Relaxed structures: Ti2CSb

Films of Ti2CSb were cut with (10-10) or (11-20) faces. Each has the bulk's composition, and bare surfaces. Indices refer to the conventional cell of the ordered crystal (P63/mmc). The in-plane lattice was held at the bulk's, and all atoms relaxed.

The (10-10) surface of Ti2CSb (P63/mmc), 11.1 Å film, relaxed in r2SCAN:
32
Lattice="3.2388 0 0 0 13.1423 0 0 0 23.1751" pbc="T T F"
Sb 0 3.286 6.343
Ti 0 7.546 6.672
Ti 0 12.168 6.672
C 1.619 6.596 7.432
C 1.619 13.118 7.432
Sb 0 9.857 8.009
Ti 0 1.036 8.384
Ti 0 5.535 8.384
Sb 1.619 3.286 8.998
Ti 1.619 7.756 9.322
Ti 1.619 11.957 9.322
C 0 6.614 10.225
C 0 13.099 10.225
Ti 1.619 1.086 11.098
Ti 1.619 5.485 11.098
Sb 1.619 9.857 11.18
Sb 0 3.286 11.995
Ti 0 7.657 12.077
Ti 0 12.056 12.077
C 1.619 0.043 12.951
C 1.619 6.528 12.951
Ti 0 1.185 13.853
Ti 0 5.386 13.853
Sb 0 9.857 14.177
Ti 1.619 7.607 14.791
Ti 1.619 12.107 14.791
Sb 1.619 3.286 15.166
C 0 0.025 15.743
C 0 6.546 15.743
Ti 1.619 0.974 16.503
Ti 1.619 5.597 16.503
Sb 1.619 9.857 16.832

The (11-20) surface of Ti2CSb (P63/mmc), 8.0 Å film, relaxed in r2SCAN:
40
Lattice="13.1423 0 0 0 5.6098 0 0 0 19.4087" pbc="T T F"
Sb 9.857 0.452 5.964
Sb 3.286 5.158 5.964
Ti 1.001 1.047 6.583
Ti 5.57 1.047 6.583
Ti 7.573 4.562 6.583
Ti 12.141 4.562 6.583
C 0 2.805 6.682
C 6.571 2.805 6.682
Sb 3.286 1.885 7.913
Sb 9.857 3.725 7.913
C 0 0 8.089
C 6.571 0 8.089
Ti 7.734 1.86 8.089
Ti 11.979 1.86 8.089
Ti 1.163 3.75 8.089
Ti 5.408 3.75 8.089
Ti 1.082 0.943 9.704
Ti 5.489 0.943 9.704
Sb 9.857 0.931 9.704
C 0 2.805 9.704
C 6.571 2.805 9.704
Sb 3.286 4.678 9.704
Ti 7.654 4.666 9.704
Ti 12.06 4.666 9.704
C 0 0 11.319
C 6.571 0 11.319
Ti 7.734 1.86 11.32
Ti 11.979 1.86 11.32
Ti 1.163 3.75 11.32
Ti 5.408 3.75 11.32
Sb 3.286 1.885 11.496
Sb 9.857 3.725 11.496
C 0 2.805 12.726
C 6.571 2.805 12.726
Ti 1.001 1.047 12.826
Ti 5.57 1.047 12.826
Ti 7.573 4.562 12.826
Ti 12.141 4.562 12.826
Sb 9.857 0.452 13.444
Sb 3.286 5.158 13.444

The (11-20) surface of Ti2CSb (P63/mmc), 8.0 Å film, relaxed in PBEsol:
40
Lattice="13.084 0 0 0 5.5501 0 0 0 19.4087" pbc="T T F"
Sb 9.813 0.572 6.109
Sb 3.271 4.978 6.109
Ti 1.018 1.029 6.626
Ti 5.524 1.029 6.626
Ti 7.56 4.521 6.626
Ti 12.066 4.521 6.626
C 0 2.775 6.697
C 6.542 2.775 6.697
Sb 3.271 1.877 7.948
Sb 9.813 3.673 7.948
C 0 0 8.109
C 6.542 0 8.109
Ti 7.696 1.829 8.102
Ti 11.93 1.829 8.102
Ti 1.154 3.721 8.102
Ti 5.388 3.721 8.102
Ti 1.076 0.944 9.704
Ti 5.466 0.944 9.704
Sb 9.813 0.895 9.704
C 0 2.775 9.704
C 6.542 2.775 9.704
Ti 7.618 4.606 9.704
Ti 12.008 4.606 9.704
Sb 3.271 4.655 9.704
C 0 0 11.3
C 6.542 0 11.3
Ti 7.696 1.829 11.307
Ti 11.93 1.829 11.307
Ti 1.154 3.721 11.307
Ti 5.388 3.721 11.307
Sb 3.271 1.877 11.461
Sb 9.813 3.673 11.461
C 0 2.775 12.712
C 6.542 2.775 12.712
Ti 1.018 1.029 12.782
Ti 5.524 1.029 12.782
Ti 7.56 4.521 12.782
Ti 12.066 4.521 12.782
Sb 9.813 0.572 13.3
Sb 3.271 4.978 13.3
